Relaxed point defects in Nb2O5BeLi2 (R3m)

Each is one defect in a periodic cell, named by the atoms that it adds and removes. Nearby atoms may have rearranged, and its site needn't be the most stable one. Unless it was free, the lattice is the bulk crystal's, which may come from another functional.

Be in place of one O atom (Be13Li24Nb24O59, charge +1, atomic moments summing to 1 μB), loosely relaxed in r2SCAN:
120
Lattice="8.6152 4.974 0 0 9.9479 0 0 3.316 12.6947" pbc="T T T"
O 2.855 4.951 1.311
O 5.741 4.98 1.319
O 1.431 7.461 1.319
O 4.302 7.454 1.319
O 2.877 9.95 1.324
O 5.743 9.949 1.325
O 0.011 9.975 1.311
O 4.308 12.43 1.323
O 7.183 12.445 1.319
O 1.357 2.533 1.446
O 7.278 7.525 1.433
O 8.613 9.832 1.433
Be 0.007 3.313 2.083
Be 5.7 4.935 2.931
Be 2.888 4.98 2.917
Be 4.244 7.445 2.933
Be 1.449 7.519 2.931
Be 0.003 9.932 2.917
Be 2.914 9.905 2.937
Be 5.72 9.961 2.927
Be 4.367 12.42 2.937
Be 7.162 12.499 2.933
Be 1.744 2.31 2.99
Be 6.877 7.294 2.979
Be 8.61 10.295 2.979
O 2.936 3.284 3.494
O 4.277 5.788 3.461
O 7.12 5.771 3.483
O 1.435 5.871 3.484
O 2.868 8.288 3.467
O 5.677 8.259 3.486
O 1.496 10.738 3.494
O 4.332 10.763 3.472
O 7.174 10.851 3.486
O 5.744 13.269 3.466
O 8.614 13.299 3.461
Li 4.301 4.124 4.87
Li 1.475 4.169 4.869
Li 2.848 6.635 4.869
Li 5.671 6.591 4.927
Li 8.614 6.585 4.87
Li 1.451 9.136 4.87
Li 4.314 9.097 4.873
Li 7.141 9.142 4.872
Li 2.947 11.563 4.933
Li 5.766 11.612 4.873
Li 8.614 11.689 4.927
Li 7.164 14.112 4.868
O 1.439 2.486 6.076
O 0.001 4.975 6.076
O 2.874 4.974 6.089
O 5.738 4.969 6.096
O 1.437 7.469 6.095
O 4.301 7.458 6.096
O 7.178 7.46 6.076
O 0 9.947 6.09
O 2.879 9.942 6.098
O 5.743 9.948 6.09
O 4.316 12.431 6.096
O 7.179 12.443 6.095
Nb 0.002 3.313 7.438
Nb 1.435 5.804 7.447
Nb 5.746 8.285 7.448
Nb 1.438 10.78 7.448
Nb 7.183 10.778 7.448
Nb 2.873 13.26 7.447
Nb 7.179 15.755 7.448
Nb 4.307 5.802 7.453
Nb 0.001 8.291 7.455
Nb 2.873 8.288 7.456
Nb 4.312 10.776 7.456
Nb 5.744 13.261 7.456
O 0.001 4.97 8.788
O 2.871 4.97 8.792
O 1.435 7.461 8.797
O 4.311 7.459 8.799
O 7.182 7.463 8.793
O 2.872 9.949 8.8
O 5.747 9.944 8.797
O 0 9.955 8.797
O 1.436 12.436 8.792
O 4.306 12.434 8.8
O 7.18 12.436 8.798
O 5.744 14.924 8.799
Li 1.444 4.142 10.056
Li -0.001 6.633 10.054
Li 2.877 6.623 10.06
Li 5.749 6.632 10.067
Li 1.436 9.123 10.065
Li 4.312 9.114 10.072
Li 7.18 9.118 10.061
Li 0.005 11.608 10.068
Li 2.873 11.601 10.067
Li 5.743 11.6 10.064
Li 4.306 14.091 10.067
Li 7.182 14.101 10.064
O 0.017 3.303 11.308
O 1.459 5.79 11.276
O 4.309 5.8 11.333
O 0.001 8.298 11.304
O 2.892 8.283 11.31
O 5.751 8.294 11.336
O 1.438 10.768 11.335
O 4.306 10.772 11.336
O 7.173 10.776 11.303
O 2.875 13.263 11.333
O 5.724 13.275 11.308
O 7.183 15.757 11.336
Nb 0.015 4.977 12.634
Nb 1.442 7.446 12.634
Nb 2.872 4.973 12.685
Nb 4.311 7.456 12.683
Nb 7.185 7.479 12.682
Nb 2.862 9.935 12.682
Nb 5.742 9.959 12.689
Nb 1.443 12.435 12.683
Nb 4.299 12.434 12.684
Nb 7.144 12.458 12.654
Nb 5.74 14.93 12.685
Nb 8.606 14.92 12.689

Be in place of one O atom (Be13Li24Nb24O59, charge -1, atomic moments summing to 0.8 μB), loosely relaxed in r2SCAN:
120
Lattice="8.6152 4.974 0 0 9.9479 0 0 3.316 12.6947" pbc="T T T"
O 1.437 2.487 1.317
O 0.001 4.978 1.304
O 2.875 4.971 1.312
O 5.751 4.969 1.314
O 1.433 7.457 1.306
O 4.306 7.456 1.315
O 7.181 7.461 1.316
O 0.001 9.946 1.314
O 2.868 9.944 1.316
O 5.744 9.946 1.31
O 4.313 12.429 1.314
O 7.185 12.431 1.303
Be 1.433 2.489 2.94
Be 2.873 4.974 2.934
Be 5.746 4.97 2.938
Be 1.436 7.462 2.933
Be 4.312 7.457 2.937
Be 7.181 7.462 2.939
Be 0 9.947 2.94
Be 2.868 9.943 2.94
Be 5.742 9.947 2.932
Be 8.614 9.956 2.929
Be 4.303 12.431 2.936
Be 7.178 12.435 2.931
O 7.176 10.779 3.449
O 2.87 3.317 3.455
O 1.436 5.805 3.45
O 4.309 5.801 3.456
O 7.18 5.803 3.463
O 2.873 8.287 3.453
O 5.743 8.29 3.456
O 8.613 8.297 3.453
O 1.433 10.777 3.464
O 4.305 10.774 3.455
O 5.74 13.262 3.452
O 8.614 13.265 3.459
Li 1.427 4.151 4.848
Li 5.736 11.612 4.85
Li 4.313 4.144 4.854
Li 2.87 6.645 4.854
Li 5.763 6.619 4.878
Li 8.61 6.624 4.893
Li 1.424 9.127 4.903
Li 4.296 9.116 4.856
Li 7.183 9.118 4.85
Li 2.847 11.592 4.878
Li 8.614 11.636 4.875
Li 7.182 14.101 4.896
O 1.428 2.531 6.062
O 2.875 4.982 6.066
O 5.726 4.96 6.076
O 1.47 7.46 6.068
O 4.307 7.462 6.076
O 7.181 7.489 6.073
O 2.885 9.924 6.072
O 5.734 9.945 6.066
O 8.614 9.964 6.06
O 4.297 12.431 6.066
O 7.134 12.422 6.061
O 8.605 14.932 6.131
Nb 0.003 3.331 7.429
Nb 1.437 5.809 7.427
Nb 4.303 5.808 7.432
Nb 2.856 8.296 7.439
Nb 5.736 8.297 7.431
Nb 4.301 10.778 7.429
Nb 7.167 10.771 7.424
Nb 2.873 13.278 7.426
Nb 5.741 13.257 7.433
Nb 1.438 10.825 7.487
Nb 8.588 13.233 7.478
Nb 7.171 15.771 7.504
O 2.873 4.981 8.788
O 1.467 7.398 8.814
O 4.3 7.466 8.794
O 7.148 7.534 8.813
O 5.735 9.947 8.788
O 2.931 9.956 8.815
O 8.612 9.956 8.79
O 4.302 12.437 8.792
O 7.117 12.356 8.811
O 1.471 12.534 8.81
O 5.677 14.922 8.816
Be 0.017 9.929 9.08
Li 1.457 4.209 10.04
Li 2.908 6.582 10.042
Li 5.771 6.617 10.046
Li 1.748 8.926 10.036
Li 4.365 9.112 10.042
Li 7.161 9.175 10.041
Li 2.839 11.592 10.039
Li 5.699 11.553 10.04
Li 8.611 11.644 10.034
Li 0.024 11.966 10.007
Li 6.883 13.881 10.017
Li 4.252 14.083 10.041
O 0.003 3.346 11.342
O 1.441 5.802 11.34
O 4.307 5.797 11.337
O 0.003 8.288 11.322
O 2.901 8.271 11.344
O 5.747 8.291 11.338
O 1.438 10.772 11.32
O 4.309 10.77 11.339
O 7.177 10.775 11.339
O 5.718 13.244 11.342
O 2.871 13.265 11.339
O 7.185 15.745 11.313
Nb 0.001 4.979 12.692
Nb 1.439 7.457 12.686
Nb 4.315 7.453 12.692
Nb 0.002 9.948 12.666
Nb 2.873 9.945 12.686
Nb 5.745 9.947 12.692
Nb 1.435 12.433 12.684
Nb 4.303 12.428 12.692
Nb 7.179 12.431 12.685
Nb 2.874 14.921 12.693
Nb 5.745 14.919 12.682
Nb 7.183 17.406 12.682

Be in place of one O atom (Be13Li24Nb24O59, charge -3, atomic moments summing to 0.7 μB), loosely relaxed in r2SCAN:
120
Lattice="8.6152 4.974 0 0 9.9479 0 0 3.316 12.6947" pbc="T T T"
Nb 1.432 4.142 0
Nb 2.87 6.638 -0.001
Nb 1.437 9.117 0
Nb 7.18 9.115 -0.001
Nb 7.178 14.089 0
O 1.435 2.485 1.324
O 2.872 4.974 1.319
O 5.745 4.974 1.323
O 1.432 7.46 1.323
O 4.309 7.46 1.322
O 7.179 7.458 1.324
O 0.001 9.95 1.324
O 2.871 9.95 1.322
O 5.743 9.945 1.319
O 8.614 9.951 1.32
O 4.308 12.433 1.322
O 7.182 12.432 1.323
Be 1.433 2.488 2.947
Be 2.871 4.974 2.938
Be 5.743 4.972 2.945
Be 1.435 7.463 2.944
Be 4.312 7.458 2.942
Be 7.181 7.462 2.947
Be -0.001 9.948 2.949
Be 2.871 9.946 2.945
Be 5.743 9.948 2.938
Be 8.614 9.956 2.94
Be 4.302 12.432 2.942
Be 7.177 12.436 2.944
O 1.435 5.804 3.45
O 4.305 5.802 3.449
O 2.874 8.289 3.448
O 8.613 8.296 3.449
O 4.307 10.776 3.449
O 5.737 13.262 3.449
O 2.869 3.318 3.45
O 7.178 5.804 3.46
O 5.743 8.292 3.45
O 1.434 10.778 3.459
O 7.175 10.778 3.45
O 8.613 13.265 3.459
Li 1.426 4.148 4.879
Li 4.307 4.138 4.879
Li 2.875 6.639 4.878
Li 5.775 6.614 4.919
Li 8.614 6.624 4.931
Li 1.43 9.122 4.931
Li 4.303 9.112 4.878
Li 7.186 9.122 4.88
Li 2.837 11.587 4.919
Li 5.737 11.612 4.879
Li 8.614 11.645 4.919
Li 7.185 14.096 4.93
O 1.429 2.536 6.038
O 5.701 4.948 6.039
O 2.87 4.976 6.044
O 1.48 7.442 6.035
O 4.311 7.46 6.047
O 7.181 7.511 6.039
O 2.911 9.92 6.035
O 5.74 9.948 6.043
O 4.3 12.435 6.049
O 7.133 12.417 6.037
O -0.001 9.948 6.095
O 8.612 9.955 6.05
Nb 1.438 5.794 7.423
Nb 4.296 5.81 7.423
Nb 2.862 8.294 7.423
Nb 5.735 8.296 7.424
Nb 8.613 8.278 7.424
Nb 4.317 10.784 7.423
Nb 7.17 10.769 7.424
Nb 2.874 13.274 7.424
Nb 5.751 13.27 7.424
Nb -0.001 8.277 7.479
Nb 1.445 10.784 7.479
Nb 7.169 15.758 7.477
O 2.87 4.977 8.802
O 1.482 7.384 8.818
O 4.302 7.465 8.802
O 7.136 7.54 8.818
O 2.962 9.947 8.817
O 5.74 9.948 8.803
O 8.612 9.943 8.795
O 4.31 12.442 8.797
O 7.13 12.36 8.819
O 1.475 12.515 8.82
O 5.653 14.92 8.817
Be 8.613 14.922 8.983
Li 1.449 4.189 10.015
Li 2.904 6.601 10.016
Li 5.801 6.599 10.01
Li -0.001 6.698 10.01
Li 1.682 8.978 9.988
Li 4.351 9.108 10.016
Li 7.162 9.161 10.016
Li 2.814 11.575 10.01
Li 5.71 11.573 10.015
Li 0.001 11.888 9.992
Li 6.933 13.951 9.99
Li 4.262 14.087 10.016
O 0 3.33 11.348
O 1.435 5.803 11.342
O 4.31 5.801 11.339
O 2.882 8.284 11.346
O 5.746 8.29 11.342
O 4.307 10.776 11.342
O 7.177 10.774 11.343
O 2.871 13.267 11.343
O 5.732 13.256 11.346
O 0 8.28 11.356
O 1.444 10.781 11.355
O 7.172 15.754 11.353
Nb 2.871 4.98 12.691
Nb 4.308 7.458 12.691
Nb -0.001 9.95 12.678
Nb 5.741 9.949 12.691
Nb 8.613 9.954 12.693
Nb 4.303 12.433 12.691
Nb 5.743 14.926 12.693

Nb in place of one Li atom (Be12Li23Nb25O60, charge +2, atomic moments summing to 1.8 μB), loosely relaxed in r2SCAN:
120
Lattice="8.6152 4.974 0 0 9.9479 0 0 3.316 12.6947" pbc="T T T"
Nb 0.005 1.643 0.016
Nb 1.447 4.139 0.017
Nb 4.312 4.136 0.004
Nb 0.003 6.64 0.007
Nb 2.872 6.628 0.002
Nb 5.733 6.617 0.007
Nb 1.44 9.11 0.004
Nb 4.307 9.109 0.002
Nb 7.174 9.115 0.018
Nb 2.889 11.591 0.01
Nb 5.746 11.603 0.002
Nb 7.178 14.086 0.003
O 1.443 2.476 1.321
O 0.004 4.971 1.319
O 2.875 4.968 1.32
O 5.743 4.967 1.318
O 1.436 7.455 1.318
O 4.308 7.452 1.316
O 7.179 7.45 1.319
O 0.001 9.939 1.32
O 2.878 9.938 1.318
O 5.744 9.942 1.318
O 4.314 12.426 1.318
O 7.183 12.429 1.316
Be 1.437 2.481 2.944
Be 0.001 4.969 2.943
Be 2.872 4.968 2.943
Be 5.744 4.968 2.94
Be 1.436 7.456 2.941
Be 4.307 7.455 2.94
Be 7.179 7.455 2.943
Be 0 9.943 2.943
Be 2.872 9.942 2.94
Be 5.744 9.942 2.942
Be 4.31 12.428 2.94
Be 7.18 12.43 2.94
O 0 3.311 3.467
O 2.872 3.311 3.468
O 1.436 5.798 3.469
O 4.307 5.798 3.468
O 7.179 5.798 3.468
O -0.001 8.285 3.468
O 2.871 8.285 3.467
O 5.743 8.285 3.466
O 1.436 10.772 3.468
O 4.307 10.771 3.467
O 7.179 10.771 3.466
O 5.744 13.259 3.467
Li 1.434 4.14 4.817
Li 4.308 4.141 4.815
Li 2.872 6.629 4.817
Li 5.743 6.629 4.818
Li 8.613 6.629 4.817
Li 1.435 9.115 4.817
Li 4.305 9.116 4.816
Li 7.178 9.114 4.817
Li 2.869 11.603 4.818
Li 5.74 11.602 4.816
Li 8.614 11.601 4.817
Li 7.178 14.089 4.817
O 1.431 2.482 6.089
O 2.869 4.971 6.087
O 5.737 4.973 6.086
O 1.434 7.459 6.086
O 4.306 7.46 6.089
O 7.179 7.457 6.087
O 2.871 9.943 6.086
O 5.741 9.944 6.084
O 8.612 9.943 6.087
O 4.3 12.434 6.086
O 7.173 12.434 6.084
O 8.613 14.918 6.084
Nb 1.442 5.795 7.419
Nb 4.308 5.801 7.435
Nb 2.881 8.295 7.429
Nb 5.744 8.285 7.434
Nb 8.611 8.273 7.43
Nb 1.436 10.771 7.434
Nb 4.304 10.775 7.432
Nb 7.166 10.771 7.42
Nb 2.869 13.257 7.435
Nb 5.725 13.269 7.425
Nb 8.61 13.27 7.421
Nb 7.175 15.747 7.433
O 2.862 4.975 8.786
O 7.179 7.449 8.786
O 1.486 7.485 8.808
O 4.313 7.463 8.785
O 2.878 9.947 8.786
O 5.747 9.949 8.787
O 8.614 9.887 8.81
O 1.432 12.422 8.785
O 4.297 12.436 8.784
O 7.116 12.465 8.802
O 5.733 14.923 8.784
O 8.612 14.911 8.787
Li 1.509 4.003 10.077
Li 3.024 6.632 10.076
Li 5.744 6.628 10.072
Li 7.106 8.983 10.072
Li 4.308 9.113 10.072
Li 1.512 9.242 10.07
Li 0 11.6 10.072
Li 2.871 11.598 10.072
Li 5.59 11.6 10.066
Nb 8.614 11.602 10.069
Li 4.306 14.088 10.072
Li 7.103 14.222 10.065
O 0.002 3.317 11.341
O 1.497 5.762 11.325
O 4.318 5.792 11.343
O 0.001 8.341 11.319
O 2.867 8.279 11.341
O 5.737 8.28 11.343
O 7.128 10.742 11.32
O 1.436 10.779 11.342
O 4.301 10.765 11.343
O 2.881 13.252 11.344
O 5.753 13.253 11.342
O 7.182 15.753 11.342

Nb in place of one Li atom (Be12Li23Nb25O60, charge +4), loosely relaxed in r2SCAN:
120
Lattice="8.6152 4.974 0 0 9.9479 0 0 3.316 12.6947" pbc="T T T"
Nb 0.001 1.644 0
Nb 1.444 4.143 0.001
Nb 4.31 4.142 0.001
Nb 2.873 6.629 0
Nb 1.436 9.11 0.002
Nb 4.303 9.115 0.001
Nb 7.168 9.12 0.002
Nb 5.741 11.604 0
Nb 7.177 14.084 0.002
O 1.435 2.482 1.301
O 0 4.966 1.3
O 2.871 4.969 1.307
O 5.745 4.977 1.303
O 1.43 7.45 1.302
O 4.311 7.454 1.302
O 7.182 7.456 1.301
O 0 9.942 1.307
O 2.869 9.947 1.303
O 5.744 9.943 1.307
O 4.302 12.43 1.302
O 7.183 12.426 1.302
Be 1.435 2.483 2.942
Be -0.001 4.969 2.941
Be 2.87 4.968 2.944
Be 5.744 4.971 2.94
Be 1.433 7.455 2.94
Be 4.307 7.455 2.94
Be 7.179 7.457 2.941
Be -0.001 9.945 2.944
Be 2.869 9.944 2.94
Be 5.744 9.942 2.945
Be 4.306 12.43 2.94
Be 7.18 12.43 2.94
O 2.87 3.311 3.461
O 1.434 5.798 3.461
O 4.306 5.798 3.461
O 7.178 5.801 3.461
O 2.869 8.285 3.457
O 5.742 8.285 3.46
O 8.614 8.287 3.46
O 1.434 10.775 3.461
O 4.306 10.772 3.46
O 7.179 10.772 3.461
O 5.743 13.26 3.457
O 8.614 13.26 3.461
Li -0.001 1.658 4.805
Li 1.434 4.14 4.805
Li 4.311 4.139 4.803
Li 0 6.625 4.807
Li 2.872 6.628 4.805
Li 5.746 6.629 4.806
Li 1.435 9.113 4.806
Li 4.303 9.113 4.804
Li 7.18 9.114 4.806
Li 2.869 11.602 4.806
Li 5.741 11.602 4.806
Li 7.179 14.088 4.806
O 1.431 2.486 6.108
O 2.869 4.971 6.102
O 5.747 4.963 6.108
O 1.432 7.454 6.112
O 4.302 7.457 6.107
O 7.185 7.463 6.109
O 0 9.94 6.103
O 2.868 9.934 6.108
O 5.747 9.944 6.103
O 8.614 9.946 6.112
O 4.314 12.429 6.109
O 7.182 12.427 6.111
Nb 0.004 3.3 7.449
Nb 1.447 5.789 7.44
Nb 4.311 5.797 7.44
Nb 2.884 8.288 7.447
Nb 5.739 8.282 7.439
Nb 1.437 10.774 7.44
Nb 4.306 10.767 7.44
Nb 7.17 10.767 7.441
Nb 2.873 13.257 7.439
Nb 5.736 13.262 7.447
Nb 8.613 13.269 7.439
Nb 7.181 15.747 7.44
O 2.871 4.969 8.795
O 7.18 7.448 8.788
O 4.316 7.458 8.788
O 0.001 9.939 8.795
O 2.878 9.944 8.788
O 5.746 9.943 8.795
O 1.437 12.42 8.789
O 4.299 12.432 8.787
O 5.737 14.922 8.788
O 0.002 4.945 8.886
O 1.459 7.465 8.884
O 7.153 12.443 8.886
Li 1.533 3.972 10.069
Nb 0.001 6.626 10.093
Li 3.066 6.628 10.069
Li 5.744 6.626 10.07
Li 7.083 8.945 10.069
Li 4.308 9.114 10.07
Li 1.533 9.281 10.068
Li -0.001 11.6 10.07
Li 2.871 11.599 10.071
Li 5.549 11.603 10.068
Li 4.307 14.088 10.07
Li 7.081 14.254 10.067
O 1.475 5.775 11.253
O 4.316 5.795 11.349
O 2.868 8.283 11.34
O 5.736 8.283 11.349
O 8.614 8.288 11.34
O 1.433 10.778 11.348
O 4.299 10.768 11.348
O 7.143 10.754 11.253
O 2.878 13.253 11.349
O 5.745 13.257 11.34
O 8.612 13.296 11.253
O 7.179 15.754 11.348
Nb 5.731 9.939 12.69
Nb 2.883 14.911 12.69
Nb 8.613 14.929 12.69

Nb in place of one Li atom (Be12Li23Nb25O60, charge -2), loosely relaxed in r2SCAN:
120
Lattice="8.6152 4.974 0 0 9.9479 0 0 3.316 12.6947" pbc="T T T"
O 1.439 2.48 1.304
O 0.001 4.965 1.314
O 2.871 4.969 1.318
O 5.743 4.979 1.309
O 1.439 7.459 1.321
O 4.317 7.457 1.311
O 7.179 7.455 1.304
O 5.746 9.942 1.317
O 0.002 9.95 1.318
O 2.875 9.951 1.31
O 4.302 12.431 1.309
O 7.179 12.433 1.319
Be 1.435 2.467 2.918
Be 0.003 4.909 2.917
Be 2.89 4.96 2.934
Be 5.726 4.981 2.921
Be 7.182 7.44 2.918
Be 1.489 7.49 2.921
Be 4.324 7.469 2.922
Be 5.727 9.935 2.934
Be 0.001 9.969 2.934
Be 2.891 9.955 2.921
Be 4.292 12.444 2.921
Be 7.124 12.463 2.92
O 0.001 3.286 3.426
O 2.897 8.302 3.429
O 5.717 13.277 3.422
O 2.866 3.309 3.453
O 1.451 5.791 3.45
O 4.308 5.807 3.454
O 7.174 5.802 3.453
O 0 8.308 3.452
O 5.75 8.283 3.455
O 1.443 10.775 3.455
O 4.306 10.78 3.453
O 7.162 10.768 3.451
Li 0.002 1.66 4.921
Li 1.507 4.018 4.885
Li 4.315 4.138 4.92
Li 3.013 6.63 4.886
Li 5.746 6.628 4.919
Li 7.109 8.989 4.884
Li 4.304 9.114 4.921
Li 1.511 9.24 4.883
Li 2.874 11.603 4.919
Li 5.601 11.608 4.88
Li 7.104 14.214 4.881
Nb 0.001 6.629 5.087
O 1.683 7.606 5.934
O 8.614 9.656 5.934
O 6.922 12.582 5.917
O 1.448 2.44 6.104
O 2.888 4.961 6.06
O 5.712 5.005 6.09
O 7.173 7.413 6.107
O 4.352 7.47 6.101
O 5.735 9.932 6.054
O 0.007 9.96 6.053
O 2.907 9.975 6.104
O 4.263 12.444 6.088
Nb 1.385 5.827 7.301
Nb 0.011 8.231 7.288
Nb 7.237 10.794 7.288
Nb 0.008 3.296 7.47
Nb 4.305 5.805 7.487
Nb 2.893 8.291 7.469
Nb 5.752 8.297 7.488
Nb 1.431 10.762 7.489
Nb 4.321 10.779 7.487
Nb 2.867 13.262 7.487
Nb 5.721 13.275 7.465
Nb 7.184 15.733 7.487
O 7.211 12.416 8.731
O 0.001 4.99 8.761
O 1.419 7.448 8.757
O 7.185 7.468 8.847
O 2.865 9.937 8.848
O 2.953 4.926 8.877
O 4.303 7.457 8.854
O 5.664 9.905 8.884
O 1.434 12.438 8.851
O 4.315 12.428 8.859
O 5.752 14.916 8.858
O 8.612 15.008 8.886
Li 1.461 4.183 9.985
Li 0.003 6.627 9.951
Li 2.849 6.589 9.986
Li 5.745 6.628 10.043
Li 1.386 9.112 9.987
Li 4.29 9.11 10.042
Li 7.158 9.161 9.984
Li 2.874 11.603 10.044
Li 5.773 11.564 9.983
Li 4.329 14.08 10.041
Li 7.23 14.086 9.987
Li 8.614 16.595 10.045
O 0.002 3.313 11.341
O 1.437 5.801 11.325
O 4.313 5.803 11.345
O 0.001 8.288 11.331
O 2.87 8.288 11.342
O 5.746 8.283 11.345
O 4.304 10.775 11.346
O 7.182 10.776 11.325
O 2.872 13.257 11.345
O 5.749 13.26 11.34
O 1.438 10.774 11.351
O 7.18 15.75 11.351
Nb 0 4.972 12.671
Nb 2.873 4.971 12.673
Nb 1.435 7.456 12.675
Nb 4.308 7.46 12.681
Nb 7.181 7.46 12.684
Nb 0 9.945 12.685
Nb 2.874 9.948 12.685
Nb 5.745 9.946 12.673
Nb 1.438 12.432 12.684
Nb 4.309 12.433 12.681
Nb 7.182 12.431 12.675
Nb 5.745 14.919 12.684

Nb in place of one Li atom (Be12Li23Nb25O60, charge -4, atomic moments summing to 1.9 μB), loosely relaxed in r2SCAN:
120
Lattice="8.6152 4.974 0 0 9.9479 0 0 3.316 12.6947" pbc="T T T"
Nb 4.31 4.12 0.002
Nb 7.177 4.155 0.006
Nb 2.865 6.626 0.004
Nb 1.434 9.135 0.008
Nb 4.302 9.096 0
Nb 5.75 11.597 0.002
O 1.428 2.487 1.301
O 0 4.975 1.317
O 2.885 4.96 1.34
O 5.73 4.962 1.338
O 4.311 7.438 1.334
O 1.441 7.455 1.343
O 7.199 7.464 1.296
O -0.001 9.919 1.339
O 2.887 9.934 1.342
O 5.736 9.931 1.336
O 4.31 12.411 1.337
O 7.177 12.425 1.346
Be 1.432 2.483 2.908
Be 2.877 4.954 2.943
Be 5.745 4.968 2.937
Be 1.432 7.444 2.949
Be 4.302 7.443 2.941
Be 7.185 7.458 2.906
Be 0 9.949 2.908
Be 2.87 9.941 2.939
Be 5.739 9.927 2.94
Be 8.614 9.931 2.927
Be 4.314 12.415 2.942
Be 7.182 12.417 2.951
O 5.739 8.271 3.449
O -0.001 3.31 3.452
O 2.875 3.299 3.453
O 1.436 5.785 3.471
O 4.309 5.791 3.465
O 7.174 5.801 3.456
O 0 8.268 3.49
O 2.866 8.28 3.473
O 1.438 10.774 3.458
O 4.304 10.764 3.465
O 7.178 10.758 3.474
O 5.748 13.255 3.471
Li 5.74 6.633 4.846
Li 8.611 6.645 4.835
Li 2.869 11.61 4.849
Li 4.316 4.131 4.862
Li 1.454 4.184 4.919
Li 0 6.612 4.939
Li 2.84 6.576 4.921
Li 1.428 9.095 4.86
Li 4.295 9.111 4.862
Li 7.155 9.163 4.923
Li 5.775 11.548 4.924
Li 7.182 14.067 4.859
O 1.424 2.483 6.031
O 2.932 4.927 6.011
O 5.739 4.966 6.036
O 4.295 7.446 6.032
O 7.179 7.452 6.032
O 2.865 9.946 6.039
O 5.677 9.902 6.002
O 4.309 12.432 6.027
O 8.609 14.938 6.02
O 0.004 5.006 6.14
O 1.44 7.439 6.097
O 7.179 12.427 6.091
Nb 4.278 5.8 7.414
Nb 0.011 8.344 7.432
Nb 2.895 8.297 7.427
Nb 5.743 8.29 7.41
Nb 8.608 8.261 7.434
Nb 1.442 10.781 7.408
Nb 4.338 10.786 7.411
Nb 2.862 13.261 7.413
Nb 5.727 13.263 7.426
Nb 7.16 15.749 7.407
Nb 1.344 5.825 7.641
Nb 7.29 10.815 7.637
O 2.884 4.954 8.826
O 7.146 7.402 8.785
O 4.316 7.46 8.8
O 5.736 9.934 8.822
O 2.894 9.977 8.785
O 1.454 12.379 8.788
O 4.295 12.444 8.804
O 5.712 14.94 8.788
O 8.609 14.97 8.794
O 1.503 7.651 8.883
O 7.127 12.63 8.882
O 8.613 9.593 9.008
Nb 0.002 6.523 9.976
Li 5.738 6.612 10.045
Li 4.313 9.127 10.046
Li 2.874 11.592 10.044
Li 4.305 14.095 10.046
Li 8.612 16.597 10.049
Li 1.518 4.002 10.064
Li 3.012 6.645 10.063
Li 7.091 8.976 10.06
Li 1.484 9.228 10.056
Li 5.602 11.616 10.058
Li 7.131 14.203 10.054
O 1.661 5.82 11.202
O 6.95 10.78 11.194
O 4.352 5.78 11.323
O 2.901 8.299 11.32
O 5.72 8.259 11.324
O 8.614 8.288 11.32
O 0.009 8.361 11.277
O 1.443 10.789 11.327
O 4.265 10.756 11.327
O 2.894 13.235 11.32
O 5.72 13.27 11.318
O 7.174 15.758 11.319
Nb 0.004 5.107 12.522
Nb 1.46 7.47 12.665
Nb 5.747 9.928 12.68
Nb 7.163 12.442 12.655
Nb 2.872 14.902 12.681
Nb 8.613 14.949 12.688
